Computed properties of Sn2In2Te5 (P-3m1)

This crystal was modelled from Sn2Sb2Te5 (P-3m1; itself a constructed crystal) by replacing Sb by In.

Method
Structure relaxed by r2SCAN+rVV10 in the program VASP. Also run on that structure: MVS (VASP) and LDA (GPAW). Relaxed separately: rev-vdW-DF2 (VASP).

Computing times, on virtual CPUs of a shared AMD EPYC server
Method | k-points | One run
r2SCAN+rVV10 (VASP) | 8×8×2 | not given
rev-vdW-DF2 (VASP) | 8×8×2 | not given
LDA (GPAW) | 8×8×2 | 1.8 min on 2 CPUs
MVS (VASP) | 8×8×2 | not given
LAK (VASP) | 8×8×2 | not given
HSE06 (VASP) | 4×4×1 | not given
One run is the wall time to compute the 9-atom cell from scratch, at fixed geometry with those k-points, plus any analysis of its bands, orbitals and charges, which differs between methods.

MVS is the meta-GGA “made very simple”, a forerunner of SCAN. The density of states is a broadened average over interpolated bands, and can be 20% or more from the value at the Fermi level itself.

Properties
Property | Method and value
Formation energy (eV/atom) | r2SCAN+rVV10 gives −0.326, rev-vdW-DF2 gives −0.265
Volume per atom (Å³) | r2SCAN+rVV10 gives 31.75, rev-vdW-DF2 gives 31.74
Density of states at E_F (states/eV per atom) | r2SCAN+rVV10 gives 0.19, rev-vdW-DF2 gives 0.28, MVS gives 0.12, LDA gives 0.27

It has no band gap in r2SCAN+rVV10. Local-orbital vdW-DF2 in the program SIESTA disagrees on the volume per atom, giving 37.19 Å³.

Structure
Trigonal, P-3m1 (No. 164), with a = 4.351 Å, c = 17.430 Å
Sn 2d (1/3, 2/3, 0.1082)
In 2c (0, 0, 0.3267)
Te 1a (0, 0, 0), 2d (1/3, 2/3, 0.4089), 2d (2/3, 1/3, 0.2130)